Relaxed structures: amorphous SiO2/HfO2 with an oxide layer of 75% Gd and 25% Al

Each slab has the added oxide between SiO2 below and HfO2 above. Learned potentials melted, quenched and relaxed it. DFT then relaxed only its middle, for up to 12 steps.

A slab (Al2Gd6Hf24O108Si24), relaxed in r2SCAN:
164
Lattice="10.5 0 0 0 10.5 0 0 0 29" pbc="T T F"
O 9.89 1.242 5.233
O 2.17 0.05 5.274
O 4.675 0.869 5.299
O 7.197 1.579 5.476
O 4.207 8.718 5.636
O 5.341 3.475 5.755
Si 0.76 0.581 5.927
Si 3.661 10.243 5.904
Si 5.706 1.906 6.019
O 4.379 6.017 6.013
O 2.787 3.875 6.116
Si 8.631 1.666 6.227
Si 4.265 4.461 6.468
Si 4.683 7.5 6.626
O 0.191 9.733 6.633
O 8.65 3.185 6.816
O 0.354 4.46 6.784
O 1.183 1.843 6.852
O 6.298 7.531 6.888
Si 1.56 3.396 7.063
O 8.454 5.859 7.191
Si 9.352 4.511 7.42
O 8.646 0.603 7.469
O 3.704 10.429 7.529
O 5.608 1.663 7.636
Si 7.62 7.162 7.775
O 8.622 8.437 7.772
Si 9.533 9.768 7.776
O 3.813 7.754 7.982
O 4.452 4.374 8.093
Si 4.726 0.668 8.559
O 2.054 3.38 8.608
O 9.582 4.357 9.016
Si 3.572 3.456 9.187
O 7.073 6.714 9.216
O 10.193 9.956 9.184
O 3.811 1.818 9.323
Si 3.437 7.43 9.466
O 2.017 8.059 9.739
O 5.462 10.482 9.86
Si 9.998 4.938 10.469
O 0.786 5.962 10.482
O 4.209 6.598 10.486
O 3.445 3.935 10.687
Si 7.22 6.09 10.707
Si 10.396 10.007 10.77
O 6.449 4.678 10.9
O 1.237 0.306 11.027
O 8.784 5.826 11.018
Si 1.159 7.448 11.042
O 5.556 2.265 11.287
O 10.438 8.44 11.272
Si 5.519 0.648 11.449
O 9.046 0.013 11.481
O 10.379 3.738 11.483
Gd 2.536 1.85 11.724
O 6.717 7.221 11.703
Si 6.189 3.566 12.083
O 4.102 0.267 12.165
O 2.165 7.461 12.283
O 6.754 0.296 12.425
Gd 3.447 5.432 12.379
O 2.059 3.695 12.899
Si 8.263 10.295 12.88
O 7.403 3.132 13.011
Si 0.459 3.94 13.014
O 5.103 4.174 13.169
Si 6.597 7.741 13.228
O 5.015 8.065 13.45
O 7.836 8.817 13.415
O 0.372 5.515 13.494
Gd 2.798 9.318 13.526
O 1.563 0.86 13.612
O 9.272 0.4 14.026
O 10.246 2.992 14.05
O 6.904 6.62 14.357
O 2.775 6.179 14.613
Si 0.321 0.591 14.652
Si 1.186 5.966 14.868
Gd 6.585 3.314 15.022
O 0.851 9.644 15.225
O 0.32 7.222 15.406
Gd 4.817 6.932 15.543
O 3.632 9.195 15.458
O 8.526 4.224 15.711
Al 10.088 3.354 15.787
Gd 8.565 6.401 15.839
O 0.844 4.729 15.927
O 5.7 1.21 15.994
O 0.207 1.581 16.014
Al 4.989 10.063 16.084
O 5.841 5.004 16.188
O 6.131 8.728 16.275
Hf 0.883 8.583 16.975
O 2.068 6.817 17.604
O 9.734 9.451 17.563
O 10.061 3.358 17.708
O 9.987 6.517 17.736
O 1.833 10.299 17.75
O 7.372 6.748 17.753
O 2.04 3.22 17.854
O 4.778 3.259 17.912
O 4.846 6.794 17.92
O 4.646 10.184 17.855
Hf 0.983 5.098 18.049
Hf 5.879 1.49 18.05
Hf 0.923 1.578 18.051
O 7.306 2.898 18.148
Hf 6.058 4.965 18.186
Hf 6.181 8.501 18.298
O 7.191 0.001 18.483
Hf 8.854 3.362 19.329
Hf 8.944 9.915 19.328
Hf 3.434 3.257 19.385
Hf 8.818 6.717 19.356
Hf 3.373 6.855 19.351
Hf 3.269 10.178 19.393
O 9.892 1.391 19.543
O 7.659 4.982 19.514
O 2.372 5.064 19.525
O 2.265 1.477 19.619
O 2.317 8.492 19.586
O 7.636 8.356 19.658
O 4.85 1.459 19.815
O 4.862 4.947 19.838
O 10.192 4.924 19.785
O 4.845 8.498 19.845
O 10.104 8.34 19.899
O 3.707 3.183 21.469
O 8.958 3.177 21.465
O 3.7 6.692 21.473
O 8.952 6.687 21.466
O 3.698 10.19 21.47
O 8.948 10.187 21.463
O 0.985 3.184 21.657
O 6.235 3.185 21.657
O 0.978 6.686 21.664
O 6.227 6.688 21.667
O 0.976 10.188 21.664
O 6.226 10.186 21.665
Hf 10.364 1.436 21.949
Hf 10.369 4.932 21.948
Hf 5.114 1.437 21.952
Hf 5.118 4.934 21.953
Hf 5.111 8.438 21.958
Hf 10.363 8.437 21.95
Hf 7.702 3.182 23.048
Hf 2.451 3.184 23.051
Hf 2.449 6.687 23.055
Hf 7.702 6.684 23.05
Hf 2.447 10.188 23.054
Hf 7.699 10.185 23.05
O 3.742 1.437 23.426
O 8.992 1.431 23.423
O 3.746 4.936 23.422
O 8.996 4.931 23.416
O 3.74 8.442 23.43
O 8.992 8.437 23.421
O 1.3 1.44 23.479
O 6.552 1.438 23.478
O 1.305 4.934 23.477
O 6.557 4.933 23.478
O 1.3 8.437 23.477
O 6.552 8.436 23.48

A slab (Al2Gd6Hf24O108Si24), relaxed in r2SCAN:
164
Lattice="10.5 0 0 0 10.5 0 0 0 29" pbc="T T F"
O 2.688 8.373 5.164
O 5.634 8.903 5.203
O 8.114 7.74 5.261
O 8.917 5.226 5.496
O 0.233 7.231 5.485
O 9.83 2.774 5.708
O 2.514 5.866 5.833
O 7.098 3.295 5.912
Si 9.237 6.753 5.924
Si 4.132 8.754 5.865
O 1.936 1.716 5.984
Si 1.753 7.309 6.011
Si 7.04 8.724 6.008
O 4.581 2.198 6.173
Si 8.638 3.799 6.209
O 4.945 4.82 6.154
O 7.721 10.191 6.227
Si 0.407 1.832 6.535
O 3.812 10.216 6.473
O 10.269 0.332 6.58
Si 5.612 3.394 6.577
Si 3.354 1.25 6.685
Si 3.883 5.871 6.729
O 4.424 7.41 6.754
Si 8.854 0.055 7.339
O 9.16 6.843 7.547
O 6.888 8.104 7.529
O 1.863 7.658 7.631
O 8.757 3.938 7.836
O 0.353 2.418 8.074
O 8.46 1.379 8.189
O 5.71 3.415 8.182
O 3.043 1.366 8.253
O 3.432 5.638 8.284
Si 8.254 7.881 8.401
O 9.001 9.326 8.384
Si 9.342 2.672 8.667
Si 2.546 6.866 8.909
O 3.717 7.753 9.639
Si 5.425 3.889 9.706
Si 3.589 1.537 9.782
O 8.11 7.356 9.882
O 4.111 3.062 10.124
O 5.198 5.456 10.078
O 1.665 6.258 10.142
O 4.729 0.511 10.212
O 9.228 2.796 10.274
O 6.763 3.605 10.54
Si 4.626 6.835 10.634
O 2.27 1.376 10.72
O 5.894 7.736 11.056
Si 7.569 7.868 11.322
Si 8.055 3.157 11.367
O 7.627 9.468 11.589
Si 1.906 6.137 11.78
O 3.574 6.57 11.912
Gd 5.341 9.955 11.963
Si 2.009 0.899 12.225
O 7.554 1.954 12.338
O 0.528 0.356 12.387
O 8.696 4.268 12.367
O 8.291 7.018 12.44
O 1.974 4.648 12.45
O 0.757 6.949 12.508
Gd 8.981 0.269 12.899
O 3.2 10.471 12.87
O 2.144 2.163 13.341
O 5.466 8.146 13.438
O 4.285 3.812 13.511
Al 9.784 7.128 13.467
Si 2.673 3.687 13.563
Si 8.263 4.569 13.916
O 9.433 8.845 13.908
O 6.151 0.259 13.963
O 6.661 4.771 14.041
Gd 4.78 6.146 14.031
Gd 6.085 2.55 14.285
O 9.159 5.752 14.535
O 8.506 3.204 14.818
O 2.979 7.099 14.845
Hf 5.971 9.048 15.033
Gd 2.761 0.529 15.149
O 2.264 4.076 15.102
O 9.622 0.7 15.167
O 0.275 7.312 15.226
O 4.465 1.931 15.745
Si 1.808 7.635 15.741
Hf 9.862 9.31 15.75
O 5.749 7.084 15.909
O 7.75 9.222 15.947
O 1.507 9.279 15.935
O 4.279 9.53 15.927
O 1.44 1.826 16.358
Hf 9.247 2.276 16.468
Si 1.74 3.405 16.515
O 0.178 3.94 16.646
O 7.08 2.271 16.837
Gd 9.821 5.949 16.766
O 1.728 6.938 17.225
Hf 5.35 1.564 17.453
O 7.664 5.275 17.497
O 9.376 8.117 17.563
O 8.986 0.453 17.69
O 2.752 3.807 17.748
Al 4.318 9.318 17.66
Hf 5.976 6.481 17.774
O 5.913 10.126 17.893
Hf 7.767 9.383 17.957
O 3.512 0.341 18.075
O 4.148 7.716 18.292
O 9.085 2.912 18.434
O 7.066 7.699 18.8
O 5.365 2.705 19.022
O 5.398 5.073 18.982
Hf 7.343 3.855 19.055
Hf 2.189 7.238 19.156
O 0.615 0.919 19.261
O 0.226 6.682 19.315
Hf 3.745 3.971 19.517
Hf 9.235 1.058 19.628
Hf 2.396 0.516 19.684
Hf 8.968 7.302 19.755
O 8.537 9.464 19.917
O 2.752 5.639 20.094
O 8.015 5.563 20.123
O 2.317 9.051 20.075
O 7.681 2.189 20.237
O 2.773 2.359 20.216
O 3.981 0.479 21.804
O 9.23 0.481 21.803
O 3.976 3.989 21.802
O 9.227 3.981 21.804
O 3.982 7.481 21.802
O 9.231 7.484 21.801
O 1.454 0.483 21.999
O 6.704 0.482 21.995
O 1.451 3.982 21.999
O 6.701 3.983 21.998
O 1.457 7.484 21.993
O 6.706 7.484 22.001
Hf 2.567 2.233 22.288
Hf 7.818 2.233 22.288
Hf 2.57 5.734 22.285
Hf 7.818 5.733 22.287
Hf 2.573 9.234 22.287
Hf 7.822 9.233 22.288
Hf 5.238 0.481 23.386
Hf 10.485 0.48 23.387
Hf 5.23 3.983 23.385
Hf 10.481 3.981 23.387
Hf 5.235 7.482 23.387
Hf 10.488 7.482 23.383
O 1.131 2.231 23.814
O 3.941 2.238 23.756
O 6.381 2.231 23.811
O 9.19 2.233 23.76
O 1.131 5.733 23.809
O 3.938 5.736 23.762
O 6.38 5.731 23.812
O 9.191 5.736 23.758
O 1.137 9.231 23.81
O 3.946 9.232 23.761
O 6.387 9.234 23.813
O 9.197 9.234 23.761

A slab (Al2Gd6Hf24O108Si24), relaxed in r2SCAN:
164
Lattice="10.5 0 0 0 10.5 0 0 0 29" pbc="T T F"
O 8.064 9.692 5.155
O 6.904 7.275 5.397
O 8.141 2.042 5.597
O 1.685 6.778 5.666
O 9.667 7.594 5.671
O 1.143 9.414 5.66
O 4.306 6.373 5.793
Si 8.178 8.204 5.861
O 1.596 1.596 5.974
O 2.412 4.269 6.035
Si 8.206 0.493 6.15
Si 0.683 7.931 6.194
O 10.346 3.455 6.349
Si 2.838 5.842 6.32
Si 5.647 7.048 6.449
Si 0.858 0.258 6.542
Si 1.409 3.101 6.607
O 9.749 0.4 6.665
Si 8.802 3.103 6.673
O 8.108 4.556 6.848
O 6.993 0.261 7.245
O 5.395 8.51 7.178
O 7.948 8.412 7.481
O 6.148 6.028 7.597
O 0.767 7.976 7.825
O 2.857 6.079 7.914
Si 6.639 9.309 7.914
O 8.52 2.298 8.07
O 1.36 10.481 8.065
O 1.627 2.932 8.194
Si 7.375 5.182 8.165
O 8.418 6.152 8.924
Si 0.899 9.18 8.915
O 6.852 3.969 9.099
Si 3.528 5.664 9.408
Si 8.073 2.96 9.52
O 3.543 4.05 9.46
O 6.509 9.461 9.476
Si 2.375 2.937 9.633
O 9.875 9.231 9.655
O 5.042 6.207 9.78
O 3.067 1.531 9.979
O 9.128 4.045 10.232
O 1.503 8.509 10.308
Si 8.763 5.636 10.407
O 7.603 1.879 10.593
O 2.733 6.09 10.783
O 1.336 3.265 10.857
Si 10.443 8.271 10.859
O 4.479 10.143 10.913
O 9.884 6.701 10.995
Si 5.909 9.477 10.958
Si 5.834 6.377 11.204
O 7.389 5.819 11.29
Si 3.584 0.906 11.395
O 5.889 7.966 11.495
O 7.033 10.219 11.924
Si 7.728 1.258 12.092
O 2.241 0.321 12.174
O 9.344 0.894 12.26
O 4.919 5.609 12.303
Si 3.252 5.807 12.338
O 10.058 8.79 12.343
O 4.308 1.902 12.379
Si 1.179 3.659 12.435
O 10.346 4.465 12.84
O 2.574 4.399 12.857
Si 9.658 10.129 13.211
O 7.227 2.09 13.345
O 2.91 6.876 13.438
O 1.081 2.332 13.45
Si 1.854 0.895 13.629
Gd 9.335 6.449 13.568
Al 6.896 9.11 13.734
O 7.363 7.445 13.753
O 5.307 9.746 13.814
O 0.529 10.396 14.145
O 8.436 9.862 14.171
Gd 5.169 2.265 14.429
O 2.966 0.867 14.752
O 8.246 5.012 14.751
Gd 9.519 3.343 14.925
O 0.269 7.341 14.856
Gd 6.355 6.052 15.254
Gd 2.154 6.217 15.441
Al 0.696 8.94 15.392
O 2.402 8.64 15.471
Hf 4.186 9.609 15.452
O 5.255 4.161 15.61
O 0.574 4.567 15.747
O 5.274 7.93 15.867
O 5.346 0.759 15.956
O 9.979 9.252 16.61
O 9.367 2.827 17.132
O 4.084 6.056 17.495
O 6.663 6.106 17.523
O 1.451 6.272 17.621
O 4.134 9.617 17.572
Gd 0.231 0.872 17.736
O 4.126 2.584 17.668
O 6.633 2.605 17.684
O 1.43 2.734 17.709
O 9.443 6.156 17.716
Hf 0.149 4.405 17.828
O 6.618 9.572 17.773
Hf 5.249 4.268 17.856
Hf 5.328 7.844 17.942
O 1.479 9.496 17.851
Hf 5.351 0.909 17.965
Hf 0.114 7.85 18.049
O 9.011 0.788 19.022
Hf 7.997 2.624 19.103
Hf 7.975 6.064 19.136
Hf 2.737 2.611 19.203
Hf 2.765 6.1 19.197
O 9.119 4.277 19.292
O 9.084 8.09 19.27
Hf 2.799 9.624 19.261
Hf 7.839 9.658 19.282
O 3.887 0.847 19.419
O 3.876 4.375 19.393
O 3.881 7.84 19.377
O 6.596 4.411 19.547
O 1.33 4.47 19.596
O 6.588 7.758 19.629
O 1.373 0.896 19.666
O 6.585 0.899 19.683
O 1.328 7.789 19.707
O 2.478 2.622 21.301
O 7.733 2.618 21.309
O 2.482 6.117 21.301
O 7.733 6.112 21.306
O 2.478 9.615 21.3
O 7.727 9.621 21.308
O 5.203 2.618 21.494
O 10.454 2.622 21.505
O 5.205 6.118 21.503
O 10.454 6.121 21.498
O 5.201 9.62 21.503
O 10.447 9.618 21.493
Hf 1.063 0.868 21.781
Hf 6.318 0.87 21.792
Hf 1.068 4.372 21.786
Hf 6.32 4.367 21.789
Hf 1.067 7.871 21.783
Hf 6.316 7.869 21.789
Hf 3.73 2.617 22.885
Hf 8.981 2.619 22.896
Hf 3.73 6.117 22.889
Hf 8.983 6.118 22.891
Hf 3.727 9.617 22.888
Hf 8.981 9.617 22.89
O 2.431 0.868 23.254
O 4.872 0.872 23.313
O 7.684 0.872 23.268
O 10.126 0.863 23.309
O 2.432 4.373 23.264
O 4.874 4.363 23.308
O 7.684 4.368 23.267
O 10.128 4.373 23.314
O 2.434 7.87 23.258
O 4.875 7.867 23.314
O 7.686 7.867 23.259
O 10.128 7.87 23.311

A slab (Al2Gd6Hf24O108Si24), relaxed in r2SCAN:
164
Lattice="10.5 0 0 0 10.5 0 0 0 29" pbc="T T F"
O 3.106 8.949 5.369
O 0.48 10.253 5.398
O 5.95 8.423 5.52
O 4.925 0.256 5.85
Si 4.584 9.181 6.047
O 8.492 9.428 5.957
O 8.967 1.576 6.098
Si 1.683 9.349 6.092
O 7.892 6.78 6.195
Si 9.61 0.079 6.276
Si 7.364 8.308 6.364
O 0.907 7.991 6.485
O 6.48 2.259 6.613
O 8.209 4.13 6.788
O 10.202 5.732 6.908
Si 8.014 2.541 7.02
Si 5.309 1.259 7.054
Si 8.597 5.654 7.139
O 3.987 2.076 7.422
O 2.145 10.183 7.404
Si 0.682 6.831 7.564
O 4.511 8.769 7.641
O 10.131 0.107 7.834
O 2.105 6.207 7.935
O 7.072 8.589 7.948
O 5.833 0.377 8.316
Si 1.116 0.447 8.397
O 1.533 2.036 8.382
O 8.243 2.182 8.592
Si 3.064 2.583 8.62
Si 5.747 9.278 8.586
O 3.358 4.165 8.688
O 8.265 6.064 8.689
O 0.012 7.313 8.968
Si 2.675 5.5 9.255
Si 9.146 6.948 9.781
O 1.042 0.014 9.922
O 3.757 6.508 9.909
O 3.7 2.019 10.015
O 5.424 8.699 10.081
Si 7.849 2.297 10.184
O 1.503 4.967 10.242
O 6.324 1.748 10.431
O 8.461 8.187 10.478
O 7.835 3.88 10.553
Si 4.125 7.89 10.634
O 2.93 8.951 10.595
Si 4.971 2.481 10.891
O 5.266 4.066 10.994
O 9.727 6.046 11.085
Si 1.781 9.904 11.183
O 8.708 1.546 11.361
Si 6.729 4.66 11.456
O 6.767 6.217 11.476
Si 0.656 5.423 11.556
O 2.377 0.618 12.078
O 0.787 9.101 12.122
O 1.664 6.548 12.189
O 4.221 7.436 12.233
O 4.587 2.067 12.424
Gd 7.915 7.725 12.513
O 0.466 4.3 12.669
Si 3.64 0.874 13.021
Si 8.695 1.149 12.973
O 6.951 4.08 13.018
Si 3.036 6.439 12.988
O 9.051 10.029 13.06
O 4.514 10.068 13.25
O 3.559 5.007 13.358
Si 10.449 9.241 13.496
O 7.29 1.224 13.77
O 9.881 1.946 13.767
O 9.845 7.775 13.826
Al 4.486 8.463 13.877
O 6.24 8.304 13.978
Al 10.461 3.549 14.12
O 2.992 7.47 14.258
Gd 4.685 3.531 14.429
Si 7.592 4.596 14.429
O 3.311 1.52 14.452
O 7.463 6.215 14.472
O 0.746 10.001 14.644
O 9.161 4.48 14.841
Gd 6.452 10.296 15.2
O 6.74 3.79 15.534
O 0.964 3.434 15.613
Gd 1.526 1.215 15.65
O 4.596 8.707 15.744
Gd 9.537 6.902 15.85
Hf 6.295 7.174 15.936
O 7.797 8.701 16.029
O 4.683 6.006 16.062
O 3.816 3.228 16.316
Hf 3.167 7.347 16.381
O 1.187 7.801 16.385
O 7.642 6.167 17.113
O 6.57 0.139 17.456
O 2.194 0.212 17.476
Gd 8.089 3.934 17.525
O 10.025 5.358 17.536
Hf 1.014 4.044 17.591
O 2.57 5.517 17.581
O 9.611 7.96 17.813
O 9.697 10.375 17.756
O 10.15 2.666 18.029
Hf 4.191 4.025 18.001
O 6.027 7.853 17.963
Hf 0.894 9.073 17.998
Hf 7.839 9 18.093
O 6.076 4.489 18.206
O 2.976 8.132 18.222
O 2.325 2.955 18.662
O 4.658 2.268 18.901
O 7.781 2.247 18.997
Hf 6.181 1.038 19.206
Hf 2.863 1.069 19.2
Hf 9.535 1.183 19.21
Hf 6.425 6.265 19.158
Hf 9.662 6.508 19.284
Hf 2.492 6.569 19.378
O 4.35 5.584 19.649
O 7.951 7.621 19.611
O 0.839 7.779 19.569
O 0.981 0.129 19.712
O 8.136 5.102 19.684
O 0.948 5.189 19.696
O 7.928 10.323 19.74
O 4.453 10.415 19.756
O 2.712 1.112 21.364
O 6.213 1.111 21.368
O 9.713 1.113 21.367
O 2.714 6.364 21.373
O 6.213 6.359 21.371
O 9.717 6.364 21.37
O 2.717 3.836 21.563
O 6.216 3.833 21.564
O 9.716 3.836 21.568
O 2.716 9.085 21.566
O 6.217 9.083 21.562
O 9.715 9.085 21.564
Hf 0.965 10.199 21.849
Hf 4.467 10.197 21.848
Hf 7.966 4.948 21.852
Hf 0.966 4.951 21.855
Hf 4.467 4.95 21.853
Hf 7.967 10.199 21.851
Hf 2.716 2.361 22.95
Hf 6.215 2.361 22.954
Hf 9.716 2.361 22.953
Hf 2.715 7.613 22.958
Hf 6.215 7.612 22.954
Hf 9.715 7.613 22.955
O 0.965 1.066 23.321
O 4.465 1.065 23.319
O 7.966 1.065 23.325
O 0.965 6.318 23.329
O 4.467 6.316 23.326
O 7.966 6.316 23.324
O 0.968 3.506 23.378
O 4.465 3.507 23.378
O 7.964 3.507 23.38
O 0.965 8.76 23.377
O 4.467 8.758 23.378
O 7.964 8.758 23.379

A slab (Al2Gd6Hf24O108Si24), relaxed in r2SCAN:
164
Lattice="10.5 0 0 0 10.5 0 0 0 29" pbc="T T F"
O 5.563 3.87 5.192
O 8.309 4.967 5.206
O 2.836 3.386 5.426
O 0.028 6.51 5.465
O 0.514 9.245 5.581
O 0.252 3.848 5.689
O 1.137 1.319 5.884
Si 7.028 4.199 5.894
Si 9.777 5.136 5.928
O 6.629 0.207 6.086
O 9.182 0.542 6.105
O 7.637 2.713 6.102
Si 4.324 3.213 6.068
O 4.456 1.588 6.197
Si 1.472 2.885 6.162
O 4.326 9.26 6.245
Si 0.607 7.782 6.296
Si 0.201 0.11 6.417
Si 5.103 0.162 6.638
Si 7.81 1.194 6.602
O 2.194 7.564 6.614
O 6.644 5.121 7.189
Si 3.623 8.075 7.184
O 4.559 6.758 7.398
O 4.365 4.037 7.491
O 9.522 5.233 7.515
O 10.154 7.907 7.619
O 1.792 2.909 7.754
Si 5.218 5.362 7.957
O 0.399 10.289 8.038
O 5.194 0.178 8.246
O 7.838 1.337 8.204
O 3.38 8.829 8.61
O 9.912 2.488 8.911
Si 10.381 8.952 8.851
Si 0.935 2.224 8.998
Si 9.019 5.339 9.019
O 6.175 8.474 9.093
Si 4.855 9.437 9.206
O 8.144 6.668 9.32
Si 7.993 2.428 9.43
O 8.111 4.062 9.361
O 8.877 9.178 9.412
O 5.499 5.346 9.542
Si 7.647 8.148 9.767
O 0.905 8.36 9.91
O 10.346 5.323 9.968
O 6.276 2.761 10.084
O 1.639 1.531 10.224
Si 5.722 4.163 10.664
O 4.666 9.964 10.718
O 8.412 1.606 10.761
O 2.804 6.504 10.839
Si 1.67 7.648 11.169
O 7.399 8.246 11.334
O 4.23 4.191 11.376
Si 0.187 5.248 11.55
O 1.573 4.407 11.789
O 6.771 4.76 11.884
Si 3.044 5.208 11.877
O 0.51 6.8 12.008
O 2.254 8.884 11.984
Gd 1.835 0.403 12.2
Si 8.035 1.165 12.24
Si 5.137 10.206 12.227
O 9.392 4.614 12.278
O 6.52 0.534 12.459
O 9.176 0.116 12.641
Si 7.961 4.176 12.919
O 4.021 0.648 12.987
Gd 7.007 7.096 12.999
O 5.165 8.748 13.016
O 7.932 2.569 13.138
O 3.271 5.779 13.359
O 8.906 7.853 14.045
Al 9.627 9.56 13.969
O 0.844 10.067 14.118
O 7.743 5.163 14.223
O 5.206 3.462 14.457
Hf 5.048 1.613 14.701
Si 4.958 8.663 14.697
O 0.16 5.252 14.837
O 5.851 7.332 14.971
Gd 2.055 6.242 15.139
O 5.766 10.043 15.081
O 3.439 8.571 15.227
O 8.823 10.273 15.295
Hf 9.26 6.369 15.445
O 3.396 1.428 15.704
Gd 5.413 5.191 15.815
Gd 2.005 10.156 15.971
O 3.301 4.922 16.241
O 6.457 1.767 16.258
O 0.162 7.403 16.369
Hf 7.373 10.491 16.446
O 8.123 6.269 17.229
Gd 3.235 2.95 17.463
O 5.998 9.473 17.64
O 5.283 6.642 17.735
O 8.522 1.135 17.778
O 5.375 4.015 17.769
O 1.271 9.118 17.805
O 1.531 1.275 17.851
O 8.587 3.654 17.926
O 1.224 3.937 17.87
O 8.669 8.904 17.864
Al 10.35 8.018 18.067
Hf 6.898 7.649 18.188
Hf 6.726 2.512 18.3
Hf 10.292 2.553 18.325
O 4.791 1.53 18.454
O 10.346 6.403 18.995
Hf 8.574 5.157 19.291
Hf 4.938 5.358 19.315
O 3.168 6.358 19.331
Hf 1.449 10.342 19.346
Hf 1.602 5.223 19.412
Hf 8.606 10.348 19.428
Hf 5.224 10.355 19.354
O 6.925 1.04 19.687
O 10.26 1.104 19.7
O 3.311 3.875 19.742
O 6.935 6.326 19.669
O 3.342 9.658 19.727
O 10.325 9.044 19.816
O 6.886 3.823 19.86
O 10.256 3.873 19.895
O 6.889 8.997 19.883
O 1.59 5.03 21.489
O 5.089 5.029 21.489
O 8.592 5.035 21.496
O 1.581 10.28 21.476
O 5.086 10.277 21.475
O 8.585 10.281 21.477
O 1.585 2.503 21.681
O 5.088 2.502 21.678
O 8.588 2.507 21.684
O 5.088 7.748 21.674
O 1.59 7.75 21.673
O 8.589 7.753 21.682
Hf 3.338 3.618 21.97
Hf 6.838 3.621 21.975
Hf 10.338 3.621 21.977
Hf 3.339 8.867 21.956
Hf 6.837 8.866 21.96
Hf 10.34 8.869 21.958
Hf 1.585 1.028 23.064
Hf 5.086 1.028 23.063
Hf 8.585 1.028 23.065
Hf 1.591 6.284 23.071
Hf 5.089 6.282 23.072
Hf 8.591 6.285 23.078
O 3.341 4.987 23.444
O 6.839 4.987 23.45
O 3.336 10.235 23.427
O 6.835 10.234 23.432
O 10.333 10.234 23.433
O 3.336 2.176 23.493
O 6.835 2.176 23.497
O 10.336 2.175 23.499
O 10.346 4.988 23.453
O 3.339 7.432 23.492
O 6.837 7.43 23.493
O 10.343 7.431 23.492

A slab (Al2Gd6Hf24O108Si24), relaxed in r2SCAN:
164
Lattice="10.5 0 0 0 10.5 0 0 0 29" pbc="T T F"
O 8.124 0.929 5.246
O 9.106 3.44 5.447
O 7.974 6.078 5.39
O 0.269 1.223 5.518
O 7.489 8.835 5.463
O 5.513 0.102 5.559
Si 9.298 1.867 5.884
Si 7.098 10.354 5.908
O 2.879 0.58 6.058
Si 7.268 7.373 6.144
O 4.642 2.486 6.151
Si 8.251 4.642 6.168
O 5.643 7.14 6.183
O 1.047 9.253 6.323
Si 1.318 0.357 6.439
Si 4.408 0.924 6.443
O 6.774 4.021 6.368
O 4.247 4.987 6.405
O 2.831 7.26 6.502
Si 5.257 3.793 6.837
Si 4.265 6.544 6.825
Si 1.547 7.996 7.229
O 7.22 0.104 7.52
O 9.171 1.807 7.504
O 0.276 7.023 7.511
O 9.016 5.047 7.558
O 8.074 7.434 7.577
O 4.71 0.629 8.033
O 1.049 0.831 7.975
Si 9.333 6.546 8.132
O 5.75 8.758 8.336
O 5.366 3.629 8.45
O 4.401 6.579 8.447
O 2.059 8.61 8.636
Si 6.03 10.327 8.573
Si 10.263 1.562 8.657
O 2.837 3.448 9.01
Si 4.997 7.738 9.363
O 0.337 2.813 9.536
O 9.101 6.282 9.722
O 9.798 0.531 9.803
Si 4.425 3.588 9.773
Si 1.738 3.301 10.2
Si 2.237 8.428 10.197
O 6.125 10.488 10.164
O 3.875 8.444 10.338
O 6.067 7.128 10.403
O 9.521 8.576 10.444
O 1.738 6.928 10.492
O 5.351 2.497 10.651
O 4.383 4.782 10.88
Si 10.207 9.955 10.942
O 1.31 9.514 10.963
Si 9.136 7.162 11.078
O 2.644 2.416 11.207
O 1.196 4.487 11.195
O 8.077 2.523 11.377
Si 5.327 10.434 11.585
O 3.753 0.165 11.701
Si 1.211 6.026 11.706
Si 6.543 2.486 11.781
Si 6.265 7.463 11.96
O 10.182 6.444 12.069
O 7.89 7.418 12.132
O 9.359 10.406 12.237
O 5.864 9.024 12.279
Si 2.688 1.266 12.381
O 6.216 0.988 12.496
Al 4.987 4.797 12.543
O 1.115 1.036 12.574
Gd 9.797 2.218 12.649
O 6.279 3.637 12.911
O 2.056 6.359 13.003
O 5.551 6.45 12.981
Gd 7.701 10.008 13.663
O 3.384 1.598 13.768
O 3.884 4.391 13.816
Al 2.771 5.585 14.309
O 8.602 1.467 14.357
O 9.637 3.996 14.693
O 6.13 9.089 15.105
O 9.352 9.466 15.09
Gd 4.076 2.677 15.403
O 1.717 4.64 15.378
O 0.772 2.108 15.496
Gd 7.55 3.269 15.539
O 6.045 1.571 15.613
Si 0.404 3.689 15.633
O 3.363 6.546 15.649
Hf 9.83 0.751 15.902
Gd 5.535 7.11 16.011
O 5.666 4.434 16.108
Gd 9.346 7.9 16.627
Hf 5.84 10.358 16.663
O 8.647 1.895 17.013
O 7.653 6.435 16.974
O 0.232 4.07 17.222
Hf 2.505 5.633 17.238
O 7.633 9.171 17.201
O 4.076 0.87 17.279
O 0.771 6.757 17.403
O 4.749 8.721 17.414
O 0.197 10.271 17.442
O 3.387 3.793 17.455
O 7.426 3.979 18.018
Hf 5.266 4.315 18.087
O 4.31 6.208 18.07
O 6.882 0.604 18.327
Hf 7.705 2.225 18.909
O 1.82 2.276 19.007
Hf 7.734 6.006 18.953
O 9.175 7.693 18.976
Hf 3.718 1.44 19.075
O 5.406 2.575 19.133
Hf 0.452 3.764 19.104
Hf 7.536 9.292 19.146
Hf 0.524 0.618 19.176
O 6.466 7.57 19.239
Hf 4.433 8.058 19.246
O 9.667 2.275 19.426
O 1.825 5.244 19.421
Hf 0.669 7.066 19.373
O 2.413 7.876 19.35
O 9.505 5.138 19.692
O 2.375 10.444 19.71
O 6.04 5.138 19.752
O 5.534 9.809 19.784
O 9.286 10.212 19.77
O 0.571 1.129 21.322
O 4.071 1.136 21.318
O 7.571 1.136 21.32
O 0.575 6.379 21.326
O 4.072 6.388 21.323
O 7.57 6.389 21.326
O 0.573 3.853 21.516
O 4.072 3.861 21.519
O 7.575 3.863 21.514
O 0.571 9.103 21.507
O 4.072 9.11 21.521
O 7.571 9.11 21.519
Hf 2.322 4.975 21.808
Hf 5.823 4.979 21.804
Hf 9.325 4.977 21.807
Hf 2.32 10.223 21.8
Hf 5.821 10.227 21.806
Hf 9.322 10.226 21.801
Hf 0.571 2.386 22.907
Hf 4.071 2.388 22.904
Hf 7.572 2.392 22.903
Hf 0.572 7.641 22.905
Hf 4.071 7.638 22.91
Hf 7.571 7.642 22.91
O 2.32 1.093 23.272
O 5.819 1.098 23.275
O 9.32 1.096 23.274
O 2.32 3.535 23.336
O 5.824 3.539 23.328
O 9.322 3.538 23.333
O 2.324 6.346 23.28
O 5.82 6.348 23.278
O 9.322 6.348 23.279
O 2.316 8.788 23.331
O 5.822 8.79 23.338
O 9.325 8.79 23.33
